Relaxed structures from a DFT study of these cases:
- the reaction Ga(tfac)* + Htfac(g) → Ga(tfac)2* + H* (on O) (tfac = trifluoroacetylacetonate) at a top Ga atom (originally bonded to 3 O) on bare β-Ga2O3(010)
- a top Ga atom (originally bonded to 3 O) carrying 1 tfac (the surface has 1 H on its O atoms; tfac = trifluoroacetylacetonate) on bare β-Ga2O3(010)
- a top Ga atom (originally bonded to 3 O) carrying 2 tfac (the surface has 2 H on its O atoms; tfac = trifluoroacetylacetonate) on bare β-Ga2O3(010)

They can include metastable forms and reference structures, such as a clean host or a free molecule. Learned potentials proposed many of the starting structures, and made any amorphous part.

A slab (C10F6Ga48H10O76), relaxed in r2SCAN+rVV10 with the first 40 atoms held:
150
Lattice="11.595 0 0 -2.9132 11.8541 0 0 0 27.5" pbc="T T F"
O 1.456 0.069 6.014
O 7.253 0.069 6.014
O 1.499 3.641 6.036
O 7.296 3.641 6.036
O 4.134 3.983 6
O 9.931 3.983 6
O -1.263 7.878 6
O 4.535 7.878 6
O 1.372 8.219 6.035
O 7.17 8.219 6.035
O 1.416 11.791 6.014
O 7.213 11.791 6.014
Ga 1.415 1.8 6.404
Ga 7.213 1.8 6.404
Ga -0.049 4.481 6.366
Ga 5.748 4.481 6.366
Ga 2.92 7.38 6.366
Ga 8.718 7.38 6.366
Ga 1.456 10.06 6.404
Ga 7.253 10.06 6.404
Ga 4.34 0.983 7.488
Ga 10.137 0.983 7.488
Ga 3.006 4.064 7.471
Ga 8.803 4.064 7.471
Ga -0.135 7.796 7.471
Ga 5.663 7.796 7.471
Ga -1.469 10.877 7.488
Ga 4.329 10.877 7.488
O 0.099 5.854 7.574
O 5.896 5.854 7.574
O 2.772 6.006 7.574
O 8.57 6.006 7.574
O 0.068 2.008 7.723
O 5.866 2.008 7.723
O 2.818 2.07 7.684
O 8.616 2.07 7.684
O 0.053 9.79 7.684
O 5.85 9.79 7.684
O 2.803 9.852 7.722
O 8.6 9.852 7.722
O 4.181 4.077 9.033
O 9.984 4.078 9.046
O 4.468 7.782 9.037
O 4.291 0.022 9.127
O 10.105 0.016 9.097
O 1.542 3.874 9.11
O 7.352 3.869 9.109
O -1.325 7.804 9.051
O 1.307 8.009 9.141
O 7.093 7.984 9.114
O -1.42 11.838 9.096
Ga 0 4.926 9.193
Ga 5.806 4.903 9.172
Ga 2.847 6.95 9.177
Ga 8.65 6.951 9.183
Ga 1.577 9.984 9.246
Ga 7.324 9.972 9.238
O 4.379 11.807 9.162
Ga 1.334 1.889 9.25
Ga 7.134 1.865 9.26
Ga 2.968 4.003 10.49
Ga 8.783 4.016 10.519
Ga -0.15 7.846 10.53
Ga 5.652 7.83 10.504
Ga 10.112 1.043 10.615
O 2.768 2.056 10.638
O 8.575 2.072 10.629
Ga -1.468 10.845 10.611
Ga 4.308 1.019 10.682
O 0.152 1.856 10.743
O 2.756 5.913 10.662
O 5.841 5.918 10.685
O 8.633 5.937 10.686
O 0.017 5.951 10.702
O 0.106 9.8 10.704
O 5.894 9.791 10.676
O 8.531 9.946 10.724
O 5.943 1.843 10.751
O 2.755 10.006 10.761
Ga 4.374 10.898 10.789
O 4.184 4.008 11.976
O 10.021 3.981 12.043
O 4.376 7.825 11.999
O 1.45 3.875 12.107
O 7.295 3.881 12.068
O -1.388 7.919 12.095
O 7.145 7.927 12.11
O 9.995 0.037 12.168
Ga 5.762 4.866 12.216
O 1.39 7.989 12.152
O -1.372 11.763 12.244
O 4.249 0.033 12.296
Ga -0.047 4.955 12.292
Ga 2.852 6.841 12.256
Ga 8.68 6.879 12.295
Ga 1.577 9.984 12.257
Ga 7.327 9.983 12.288
Ga 1.189 1.859 12.396
Ga 6.965 1.902 12.417
O 4.373 11.834 12.437
Ga 2.886 4.03 13.322
Ga 5.697 7.821 13.289
Ga 8.704 4.097 13.357
Ga -0.038 7.712 13.386
Ga -1.466 10.369 13.423
Ga 9.983 1.192 13.612
O 5.652 2.334 13.636
O 5.821 9.602 13.566
Ga 4.261 1.23 13.721
O 2.707 2.246 13.678
O 8.511 2.298 13.739
O 2.833 9.867 13.728
O -0.025 1.944 13.774
O 3.055 5.789 13.777
O 8.542 5.83 13.772
O 0.054 5.986 13.787
O 5.576 6.012 13.769
O 0.094 9.537 13.809
O 8.505 9.85 13.755
H 4.563 5.903 13.964
Ga 4.491 10.807 14.052
H 2.334 9.796 14.551
O 6.449 11.748 14.95
O 6.501 0.306 15.141
O 3.744 0.325 15.344
H 0.235 0.476 15.367
O 4.455 9.814 15.832
C 7.188 11.119 15.798
H 8.393 1.945 16.055
C 8.518 11.675 16.145
C 6.522 0.976 16.205
H -2.382 10.877 16.398
C 4.079 0.843 16.471
F 5.02 7.164 16.461
C 5.469 9.459 16.494
C 6.738 10.008 16.529
C 7.79 1.464 16.824
C 5.315 1.262 16.892
F 1.936 1.726 16.918
H 11.315 0.437 17.044
H 8.355 0.617 17.221
H 7.457 9.551 17.192
C 5.2 8.193 17.32
C 2.912 0.98 17.449
H 7.584 2.158 17.635
F -0.509 11.617 17.727
H 5.383 1.754 17.849
F 4.086 8.313 18.047
F 6.199 7.857 18.144
F 3.26 1.54 18.616

A slab (C10F6Ga48H10O76), relaxed in r2SCAN+rVV10 with the first 40 atoms held:
150
Lattice="11.595 0 0 -2.9132 11.8541 0 0 0 27.5" pbc="T T F"
O 1.456 0.069 6.014
O 7.253 0.069 6.014
O 1.499 3.641 6.036
O 7.296 3.641 6.036
O 4.134 3.983 6
O 9.931 3.983 6
O -1.263 7.878 6
O 4.535 7.878 6
O 1.372 8.219 6.035
O 7.17 8.219 6.035
O 1.416 11.791 6.014
O 7.213 11.791 6.014
Ga 1.415 1.8 6.404
Ga 7.213 1.8 6.404
Ga -0.049 4.481 6.366
Ga 5.748 4.481 6.366
Ga 2.92 7.38 6.366
Ga 8.718 7.38 6.366
Ga 1.456 10.06 6.404
Ga 7.253 10.06 6.404
Ga 4.34 0.983 7.488
Ga 10.137 0.983 7.488
Ga 3.006 4.064 7.471
Ga 8.803 4.064 7.471
Ga -0.135 7.796 7.471
Ga 5.663 7.796 7.471
Ga -1.469 10.877 7.488
Ga 4.329 10.877 7.488
O 0.099 5.854 7.574
O 5.896 5.854 7.574
O 2.772 6.006 7.574
O 8.57 6.006 7.574
O 0.068 2.008 7.723
O 5.866 2.008 7.723
O 2.818 2.07 7.684
O 8.616 2.07 7.684
O 0.053 9.79 7.684
O 5.85 9.79 7.684
O 2.803 9.852 7.722
O 8.6 9.852 7.722
O 4.182 4.079 9.034
O 9.984 4.078 9.049
O -1.327 7.802 9.049
O 4.466 7.781 9.039
O 4.291 0.017 9.115
O 10.105 0.017 9.099
O 1.541 3.875 9.112
O 7.355 3.873 9.107
O 1.305 8.005 9.14
O 7.09 7.986 9.117
O -1.42 11.839 9.098
Ga -0.001 4.926 9.194
Ga 5.808 4.905 9.174
Ga 2.846 6.947 9.18
Ga 8.647 6.953 9.182
Ga 1.576 9.979 9.241
Ga 7.325 9.972 9.243
O 4.38 11.806 9.163
Ga 1.33 1.89 9.254
Ga 7.14 1.867 9.255
Ga 2.971 4.002 10.49
Ga 8.783 4.021 10.524
Ga -0.156 7.843 10.528
Ga 5.647 7.832 10.508
Ga 10.11 1.04 10.621
O 2.77 2.061 10.632
O 8.573 2.073 10.629
Ga -1.47 10.845 10.613
Ga 4.314 1.031 10.653
O 5.948 1.851 10.739
O 0.023 5.949 10.703
O 2.755 5.909 10.666
O 5.834 5.92 10.688
O 8.629 5.941 10.684
O 0.103 9.795 10.701
O 5.892 9.791 10.683
O 8.529 9.946 10.731
O 0.151 1.852 10.751
O 2.756 9.995 10.753
Ga 4.37 10.894 10.789
O 4.182 4.003 11.981
O 10.021 3.989 12.046
O 4.37 7.826 12.006
O 1.448 3.86 12.125
O 7.297 3.895 12.065
O -1.389 7.913 12.091
O 7.14 7.932 12.119
O 4.235 0.034 12.243
O 9.994 0.035 12.172
Ga 5.76 4.867 12.221
O 1.394 7.993 12.159
Ga 1.565 9.989 12.239
O -1.375 11.761 12.247
Ga -0.044 4.953 12.295
Ga 2.849 6.836 12.261
Ga 8.675 6.879 12.296
Ga 7.32 9.984 12.303
Ga 1.181 1.85 12.409
Ga 6.989 1.907 12.4
O 4.369 11.831 12.439
Ga 2.889 4.018 13.33
Ga 5.692 7.822 13.297
Ga 8.702 4.1 13.367
Ga -0.041 7.709 13.384
Ga -1.475 10.365 13.424
Ga 9.984 1.185 13.624
O 5.661 2.316 13.612
O 5.803 9.599 13.59
Ga 4.268 1.221 13.668
O 2.713 2.233 13.71
O 8.522 2.293 13.687
O 2.79 9.951 13.737
O -0.013 1.912 13.806
O 3.054 5.781 13.781
O 8.543 5.835 13.775
O 0.063 5.985 13.788
O 5.568 6.014 13.776
O 0.08 9.528 13.809
O 8.498 9.854 13.77
H 4.551 5.9 13.963
Ga 4.474 10.823 14.056
H 2.269 9.897 14.548
O 6.451 11.723 14.926
O 3.917 0.131 15.198
O 6.812 0.519 15.218
H 0.159 0.533 15.502
O 4.347 9.887 15.819
C 7.095 11.186 15.89
F 7.353 3.441 16.088
C 6.465 1.235 16.172
C 8.437 11.715 16.263
C 4.08 0.602 16.388
H -2.483 10.879 16.447
F 8.761 1.867 16.581
C 5.296 9.62 16.608
C 7.492 2.265 16.721
C 6.564 10.161 16.691
C 5.23 1.243 16.832
H 2.089 1.061 16.908
F 4.807 7.341 16.859
H 11.256 0.416 17.202
C 2.913 0.461 17.303
H -0.326 11.273 17.299
H 7.211 9.778 17.465
C 4.926 8.481 17.568
H 5.174 1.763 17.776
F 7.303 2.499 18.034
F 3.75 8.718 18.161
H 3.138 0.769 18.321
F 5.834 8.268 18.529

A slab (C10F6Ga48H10O76), relaxed in r2SCAN+rVV10 with the first 40 atoms held:
150
Lattice="11.595 0 0 -2.9132 11.8541 0 0 0 27.5" pbc="T T F"
O 1.456 0.069 6.014
O 7.253 0.069 6.014
O 1.499 3.641 6.036
O 7.296 3.641 6.036
O 4.134 3.983 6
O 9.931 3.983 6
O -1.263 7.878 6
O 4.535 7.878 6
O 1.372 8.219 6.035
O 7.17 8.219 6.035
O 1.416 11.791 6.014
O 7.213 11.791 6.014
Ga 1.415 1.8 6.404
Ga 7.213 1.8 6.404
Ga -0.049 4.481 6.366
Ga 5.748 4.481 6.366
Ga 2.92 7.38 6.366
Ga 8.718 7.38 6.366
Ga 1.456 10.06 6.404
Ga 7.253 10.06 6.404
Ga 4.34 0.983 7.488
Ga 10.137 0.983 7.488
Ga 3.006 4.064 7.471
Ga 8.803 4.064 7.471
Ga -0.135 7.796 7.471
Ga 5.663 7.796 7.471
Ga -1.469 10.877 7.488
Ga 4.329 10.877 7.488
O 0.099 5.854 7.574
O 5.896 5.854 7.574
O 2.772 6.006 7.574
O 8.57 6.006 7.574
O 0.068 2.008 7.723
O 5.866 2.008 7.723
O 2.818 2.07 7.684
O 8.616 2.07 7.684
O 0.053 9.79 7.684
O 5.85 9.79 7.684
O 2.803 9.852 7.722
O 8.6 9.852 7.722
O 4.183 4.08 9.033
O 9.984 4.079 9.046
O -1.327 7.803 9.049
O 4.465 7.782 9.037
O 4.292 0.018 9.117
O 10.106 0.016 9.098
O 1.542 3.874 9.112
O 7.354 3.872 9.106
O 1.305 8.005 9.14
O 7.09 7.987 9.118
O -1.421 11.838 9.099
Ga 0 4.925 9.192
Ga 5.809 4.906 9.174
Ga 2.846 6.947 9.179
Ga 8.647 6.953 9.181
Ga 1.576 9.98 9.241
Ga 7.326 9.972 9.245
O 4.38 11.806 9.164
Ga 1.331 1.889 9.255
Ga 7.14 1.866 9.258
Ga 2.972 4 10.489
Ga 8.783 4.018 10.519
Ga -0.155 7.843 10.528
Ga 5.645 7.836 10.506
Ga 10.11 1.039 10.619
O 2.771 2.061 10.631
O 8.576 2.074 10.624
Ga -1.471 10.846 10.616
Ga 4.313 1.029 10.658
O 5.95 1.847 10.746
O 0.024 5.949 10.701
O 2.756 5.908 10.665
O 5.834 5.924 10.688
O 8.627 5.939 10.682
O 0.103 9.796 10.701
O 5.89 9.791 10.687
O 8.528 9.947 10.734
O 0.151 1.85 10.752
O 2.755 9.997 10.753
Ga 4.369 10.895 10.791
O 4.184 4 11.982
O 10.023 3.988 12.04
O 4.37 7.828 12.005
O 1.446 3.858 12.127
O 7.292 3.893 12.062
O -1.391 7.91 12.088
O 7.143 7.935 12.121
O 9.988 0.033 12.169
Ga 5.759 4.869 12.218
O 1.39 7.991 12.154
Ga 1.561 9.99 12.238
O -1.372 11.765 12.248
O 4.238 0.036 12.251
Ga -0.043 4.954 12.292
Ga 2.847 6.839 12.257
Ga 8.675 6.878 12.293
Ga 7.325 9.984 12.312
Ga 1.175 1.849 12.414
Ga 6.978 1.906 12.413
O 4.367 11.829 12.445
Ga 2.888 4.017 13.329
Ga 5.693 7.818 13.295
Ga 8.703 4.1 13.355
Ga -0.045 7.709 13.382
Ga -1.471 10.378 13.436
Ga 9.971 1.181 13.621
O 5.658 2.314 13.632
O 5.808 9.588 13.612
Ga 4.264 1.219 13.683
O 2.709 2.234 13.712
O 8.513 2.298 13.686
O 2.794 9.931 13.726
O -0.024 1.906 13.807
O 3.055 5.781 13.777
O 8.541 5.832 13.771
O 0.062 5.985 13.787
O 5.562 6.012 13.774
O 0.08 9.526 13.806
O 8.501 9.866 13.78
H 4.54 5.899 13.951
Ga 4.475 10.811 14.055
H 2.279 9.859 14.539
O 6.412 11.723 14.914
O 3.869 0.108 15.182
O 6.774 0.49 15.226
H 0.084 0.581 15.551
O 4.287 9.871 15.832
C 7.001 11.268 15.957
C 6.444 1.045 16.288
C 8.346 11.79 16.325
C 4.034 0.466 16.408
F 8.685 1.951 16.491
H -2.591 10.943 16.52
C 5.156 9.773 16.737
C 6.415 10.343 16.829
H 2.046 0.915 16.942
C 5.2 1.016 16.926
C 7.497 1.865 17.083
H -0.397 11.094 17.212
C 2.855 0.275 17.299
H 11.176 0.506 17.255
F 7.053 3.114 17.289
H 7 10.078 17.699
F 3.515 8.392 17.772
H 5.153 1.425 17.926
C 4.741 8.884 17.927
F 5.591 7.851 18.069
H 3.073 0.5 18.34
F 7.692 1.302 18.297
F 4.765 9.585 19.076

A slab (C10F6Ga48H10O76), relaxed in r2SCAN+rVV10 with the first 40 atoms held:
150
Lattice="11.595 0 0 -2.9132 11.8541 0 0 0 27.5" pbc="T T F"
O 1.456 0.069 6.014
O 7.253 0.069 6.014
O 1.499 3.641 6.036
O 7.296 3.641 6.036
O 4.134 3.983 6
O 9.931 3.983 6
O -1.263 7.878 6
O 4.535 7.878 6
O 1.372 8.219 6.035
O 7.17 8.219 6.035
O 1.416 11.791 6.014
O 7.213 11.791 6.014
Ga 1.415 1.8 6.404
Ga 7.213 1.8 6.404
Ga -0.049 4.481 6.366
Ga 5.748 4.481 6.366
Ga 2.92 7.38 6.366
Ga 8.718 7.38 6.366
Ga 1.456 10.06 6.404
Ga 7.253 10.06 6.404
Ga 4.34 0.983 7.488
Ga 10.137 0.983 7.488
Ga 3.006 4.064 7.471
Ga 8.803 4.064 7.471
Ga -0.135 7.796 7.471
Ga 5.663 7.796 7.471
Ga -1.469 10.877 7.488
Ga 4.329 10.877 7.488
O 0.099 5.854 7.574
O 5.896 5.854 7.574
O 2.772 6.006 7.574
O 8.57 6.006 7.574
O 0.068 2.008 7.723
O 5.866 2.008 7.723
O 2.818 2.07 7.684
O 8.616 2.07 7.684
O 0.053 9.79 7.684
O 5.85 9.79 7.684
O 2.803 9.852 7.722
O 8.6 9.852 7.722
O 4.18 4.076 9.036
O 9.984 4.074 9.044
O -1.325 7.805 9.047
O 4.469 7.783 9.037
O 4.29 0.025 9.126
O 10.103 0.021 9.104
O 1.546 3.875 9.106
O 7.354 3.866 9.11
O 1.305 8.011 9.14
O 7.092 7.984 9.109
O -1.419 11.836 9.102
Ga 1.335 1.888 9.247
Ga 0.001 4.921 9.192
Ga 5.806 4.901 9.174
Ga 2.846 6.954 9.175
Ga 8.65 6.953 9.181
Ga 1.571 9.986 9.243
Ga 7.324 9.975 9.235
O 4.379 11.807 9.157
Ga 7.137 1.865 9.258
Ga 2.967 4.012 10.495
Ga 8.785 4.02 10.519
Ga -0.155 7.842 10.528
Ga 5.658 7.822 10.5
Ga 10.118 1.04 10.633
O 2.767 2.059 10.643
O 8.574 2.065 10.643
Ga -1.471 10.852 10.628
Ga 4.313 1.027 10.677
O 5.948 1.847 10.746
O 0.154 1.863 10.736
O 0.028 5.949 10.696
O 2.764 5.922 10.662
O 5.839 5.91 10.692
O 8.625 5.937 10.679
O 0.101 9.805 10.708
O 5.897 9.791 10.675
O 8.532 9.946 10.717
O 2.745 10.008 10.759
Ga 4.37 10.886 10.775
O 4.191 4.015 11.982
O 10.026 3.999 12.028
O 4.37 7.837 11.995
O 1.474 3.899 12.091
O 7.318 3.878 12.072
O -1.386 7.893 12.078
O 7.136 7.914 12.09
O 10.028 0.035 12.195
Ga 5.78 4.852 12.226
O 1.383 7.999 12.154
Ga 1.549 9.995 12.247
O 4.242 0.047 12.292
Ga -0.038 4.959 12.294
Ga 2.845 6.854 12.253
Ga 8.678 6.869 12.296
Ga 7.333 9.973 12.276
O -1.397 11.776 12.263
Ga 1.204 1.882 12.383
Ga 7.007 1.893 12.399
O 4.38 11.821 12.418
Ga 2.891 4.042 13.325
Ga 5.699 7.822 13.272
Ga 8.733 4.078 13.362
Ga -0.054 7.726 13.383
Ga -1.486 10.413 13.477
Ga 10.052 1.192 13.642
O 5.695 2.345 13.616
O 5.82 9.605 13.563
Ga 4.29 1.262 13.701
O -0.03 2.083 13.724
O 2.725 2.257 13.678
O 8.551 2.272 13.745
O 8.514 9.746 13.719
O 2.801 9.89 13.731
O 3.063 5.804 13.78
O 8.542 5.815 13.772
O 0.067 5.998 13.785
O 5.568 6.022 13.775
O 0.077 9.553 13.804
H 4.541 5.913 13.938
Ga 4.47 10.785 14.021
H 2.291 9.856 14.55
O 6.658 11.697 14.998
O 6.659 0.345 15.128
F -2.128 11.809 15.276
O 3.9 0.384 15.363
O 4.429 9.82 15.823
C 7.266 10.872 15.766
H 8.608 1.893 16.124
C 6.696 0.991 16.205
C 8.682 11.242 16.234
C 4.246 0.955 16.461
C 5.38 9.379 16.522
C 6.723 9.816 16.473
F -2.232 10.202 16.712
F 2.128 1.926 16.833
C 5.495 1.34 16.874
C 7.978 1.39 16.856
H 4.882 7.357 16.911
H 7.406 9.285 17.117
F 11.469 0.306 17.203
H 8.513 0.502 17.199
C 3.076 1.191 17.419
C 5.03 8.279 17.482
H 7.799 2.042 17.707
F 2.541 0.01 17.775
H 5.576 1.856 17.817
H 4.08 8.507 17.965
H 5.803 8.105 18.226
F 3.436 1.82 18.55

A slab (C10F6Ga48H10O76), relaxed in r2SCAN+rVV10 with the first 40 atoms held:
150
Lattice="11.595 0 0 -2.9132 11.8541 0 0 0 27.5" pbc="T T F"
O 1.456 0.069 6.014
O 7.253 0.069 6.014
O 1.499 3.641 6.036
O 7.296 3.641 6.036
O 4.134 3.983 6
O 9.931 3.983 6
O -1.263 7.878 6
O 4.535 7.878 6
O 1.372 8.219 6.035
O 7.17 8.219 6.035
O 1.416 11.791 6.014
O 7.213 11.791 6.014
Ga 1.415 1.8 6.404
Ga 7.213 1.8 6.404
Ga -0.049 4.481 6.366
Ga 5.748 4.481 6.366
Ga 2.92 7.38 6.366
Ga 8.718 7.38 6.366
Ga 1.456 10.06 6.404
Ga 7.253 10.06 6.404
Ga 4.34 0.983 7.488
Ga 10.137 0.983 7.488
Ga 3.006 4.064 7.471
Ga 8.803 4.064 7.471
Ga -0.135 7.796 7.471
Ga 5.663 7.796 7.471
Ga -1.469 10.877 7.488
Ga 4.329 10.877 7.488
O 0.099 5.854 7.574
O 5.896 5.854 7.574
O 2.772 6.006 7.574
O 8.57 6.006 7.574
O 0.068 2.008 7.723
O 5.866 2.008 7.723
O 2.818 2.07 7.684
O 8.616 2.07 7.684
O 0.053 9.79 7.684
O 5.85 9.79 7.684
O 2.803 9.852 7.722
O 8.6 9.852 7.722
O 4.188 4.091 9.048
O 10.007 4.08 9.013
O -1.351 7.788 9.029
O 4.289 0.022 9.129
O 10.096 0.015 9.118
O 1.572 3.88 9.098
O 7.344 3.867 9.134
O 4.478 7.799 9.061
O 1.288 7.989 9.111
O 7.104 7.998 9.134
O -1.419 11.835 9.11
O 4.35 11.809 9.132
Ga 1.34 1.889 9.248
Ga 0.029 4.909 9.177
Ga 5.807 4.919 9.188
Ga 8.633 6.933 9.18
Ga 2.853 6.96 9.178
Ga 1.54 9.979 9.199
Ga 7.118 1.866 9.296
Ga 7.328 9.978 9.252
Ga 2.985 4.032 10.524
Ga 8.835 3.973 10.476
Ga -0.175 7.8 10.485
Ga 5.667 7.865 10.538
O 2.773 2.077 10.634
O 8.611 2.077 10.584
O 0.057 9.773 10.63
Ga 4.29 1.013 10.701
Ga 10.122 1.029 10.652
O 0.143 1.872 10.732
O 0.045 5.928 10.68
O 8.601 5.878 10.663
O 2.859 5.96 10.683
O 5.872 5.962 10.697
O 5.886 9.791 10.685
O 2.708 9.933 10.734
O 8.544 10.008 10.747
Ga 4.315 10.807 10.681
Ga -1.46 10.907 10.685
O 5.917 1.843 10.79
O 1.506 3.945 12.044
O 4.244 4.02 12.013
O 10.011 4.005 12.023
O -1.358 7.844 12.033
O 1.466 7.982 12.136
O 7.289 8.002 12.129
Ga 1.34 9.958 12.096
O 7.189 3.765 12.211
Ga 5.772 4.938 12.235
Ga 8.738 6.822 12.248
O 4.505 7.886 12.159
O 1.548 0.01 12.252
O 9.948 0.019 12.279
Ga -0.022 4.954 12.294
Ga 2.95 6.871 12.299
O 1.364 11.824 12.263
O 4.41 11.832 12.253
Ga 1.258 1.943 12.359
Ga 7.56 9.986 12.363
Ga 6.767 1.839 12.548
H 5.357 11.741 12.501
Ga 8.705 3.972 13.33
Ga -0.01 7.725 13.346
Ga 2.928 4.116 13.356
Ga 5.865 7.881 13.396
O 2.72 2.348 13.625
O 0.185 9.532 13.623
Ga 10.097 1.223 13.708
O -0.003 2.134 13.693
O 8.502 5.745 13.726
O 8.527 2.197 13.781
O 3.005 5.849 13.791
O -0.045 6 13.779
O 6.015 6.052 13.772
Ga 4.014 1.026 13.903
O 5.605 1.851 13.932
O 6.282 9.567 13.933
O 8.806 10.144 13.852
Ga -1.086 10.924 13.87
H 7.023 5.915 13.97
O 2.926 0.005 14.946
Ga 7.583 9.864 15.287
O 10.009 0.121 15.362
O 7.813 7.923 15.637
H -0.565 2.444 15.944
H 9.291 2.711 16.124
F 9.729 5.262 16.273
F 7.559 5.387 16.271
C 8.771 7.456 16.325
C 9.884 0.737 16.508
O 9.027 10.334 16.516
C 10.156 2.194 16.553
C 8.674 5.966 16.712
O 6.269 9.749 16.753
H 0.018 10.78 16.813
C -1.739 8.138 16.852
C -1.662 9.543 16.946
H -0.977 7.558 17.352
H 10.285 2.543 17.575
C -0.491 10.191 17.591
C 9.445 0.08 17.652
C 6.137 10.603 17.668
H 0.193 9.474 18.038
F 8.669 5.861 18.058
H -0.839 10.906 18.34
H 9.324 0.665 18.55
F 4.262 9.519 18.605
C 5.455 10.034 18.921
F 6.208 9.053 19.438
F 5.269 10.956 19.875

A slab (C10F6Ga48H10O76), relaxed in r2SCAN+rVV10 with the first 40 atoms held:
150
Lattice="11.595 0 0 -2.9132 11.8541 0 0 0 27.5" pbc="T T F"
O 1.456 0.069 6.014
O 7.253 0.069 6.014
O 1.499 3.641 6.036
O 7.296 3.641 6.036
O 4.134 3.983 6
O 9.931 3.983 6
O -1.263 7.878 6
O 4.535 7.878 6
O 1.372 8.219 6.035
O 7.17 8.219 6.035
O 1.416 11.791 6.014
O 7.213 11.791 6.014
Ga 1.415 1.8 6.404
Ga 7.213 1.8 6.404
Ga -0.049 4.481 6.366
Ga 5.748 4.481 6.366
Ga 2.92 7.38 6.366
Ga 8.718 7.38 6.366
Ga 1.456 10.06 6.404
Ga 7.253 10.06 6.404
Ga 4.34 0.983 7.488
Ga 10.137 0.983 7.488
Ga 3.006 4.064 7.471
Ga 8.803 4.064 7.471
Ga -0.135 7.796 7.471
Ga 5.663 7.796 7.471
Ga -1.469 10.877 7.488
Ga 4.329 10.877 7.488
O 0.099 5.854 7.574
O 5.896 5.854 7.574
O 2.772 6.006 7.574
O 8.57 6.006 7.574
O 0.068 2.008 7.723
O 5.866 2.008 7.723
O 2.818 2.07 7.684
O 8.616 2.07 7.684
O 0.053 9.79 7.684
O 5.85 9.79 7.684
O 2.803 9.852 7.722
O 8.6 9.852 7.722
O 4.187 4.088 9.041
O 10.003 4.063 9.023
O -1.343 7.796 9.035
O 4.286 0.017 9.118
O 10.093 0.014 9.119
O 1.562 3.88 9.117
O 7.355 3.863 9.12
O 4.483 7.808 9.073
O 1.296 7.99 9.118
O 7.104 8 9.128
O -1.423 11.846 9.098
O 4.353 11.808 9.129
Ga 0.014 4.911 9.182
Ga 5.814 4.914 9.189
Ga 8.636 6.938 9.182
Ga 2.864 6.954 9.188
Ga 1.537 9.97 9.185
Ga 7.328 9.971 9.247
Ga 1.326 1.899 9.253
Ga 7.13 1.871 9.274
Ga 3 4.035 10.523
Ga 8.827 3.971 10.504
Ga -0.169 7.808 10.502
O 2.767 2.081 10.638
O 8.592 2.057 10.604
Ga 5.675 7.845 10.571
O 0.061 9.794 10.624
Ga 4.296 1.037 10.653
Ga 10.104 1.006 10.67
O 0.127 1.848 10.748
O 0.047 5.939 10.68
O 5.853 5.943 10.689
O 8.633 5.88 10.657
O 2.844 5.959 10.703
O 5.904 9.802 10.709
O 2.712 9.951 10.72
Ga 4.327 10.805 10.676
Ga -1.476 10.899 10.651
O 5.923 1.853 10.764
O 8.527 10.021 10.754
O 4.236 3.982 12.012
O 10.051 3.965 12.03
O -1.373 7.899 12.036
O 7.237 3.801 12.134
O 1.463 3.905 12.093
O 1.428 8.008 12.142
O 7.251 7.962 12.07
Ga 1.37 9.957 12.064
O 1.607 0.035 12.199
O 4.486 7.95 12.159
O 1.377 11.848 12.241
O 4.424 11.832 12.246
O 9.919 0.002 12.3
Ga 5.774 4.949 12.274
Ga -0.034 4.996 12.298
Ga 8.726 6.819 12.252
Ga 2.949 6.917 12.309
Ga 7.45 9.949 12.333
Ga 1.208 1.956 12.365
Ga 6.89 1.884 12.459
H 5.387 11.754 12.459
Ga 8.701 4.054 13.332
Ga 2.927 4.167 13.34
Ga 5.858 7.685 13.434
Ga -0.08 7.795 13.386
O 0.262 9.626 13.636
Ga 4.111 1.153 13.714
O 8.558 2.25 13.712
O 2.747 2.385 13.702
O 8.667 5.794 13.741
Ga -1.098 10.875 13.723
Ga 10.063 1.189 13.776
O 0.093 1.864 13.831
O 2.86 5.884 13.791
O 5.799 5.941 13.766
O -0.015 6.051 13.768
O 8.832 10.143 13.773
O 5.735 1.834 13.895
O 6.435 9.344 14.027
O 2.822 0.135 14.879
H 2.271 0.903 15.115
Ga 8.002 9.139 15.087
O 9.777 0.086 15.332
O -1.796 8.199 15.284
H 7.188 1.01 15.426
O 7.163 7.505 15.737
H 0.339 6.45 15.877
F 7.013 4.361 16.042
C -1.549 7.327 16.201
C 8.948 0.141 16.295
C 7.823 1.109 16.314
H 8.21 2.128 16.255
C 7.731 6.587 16.403
H 0.402 8.099 16.532
C -0.124 7.145 16.591
C 6.809 5.435 16.83
F 5.529 5.766 16.774
C 9.059 6.521 16.775
O 8.154 9.902 16.796
H 7.224 1.001 17.214
C 6.204 11.151 17.426
H 9.364 5.749 17.466
H -0.032 6.728 17.592
C 7.231 10.262 17.61
F 7.088 5.048 18.092
H 5.515 11.284 18.244
F 7.066 8.255 18.838
C 7.364 9.563 18.969
F 8.621 9.65 19.419
F 6.553 10.068 19.907
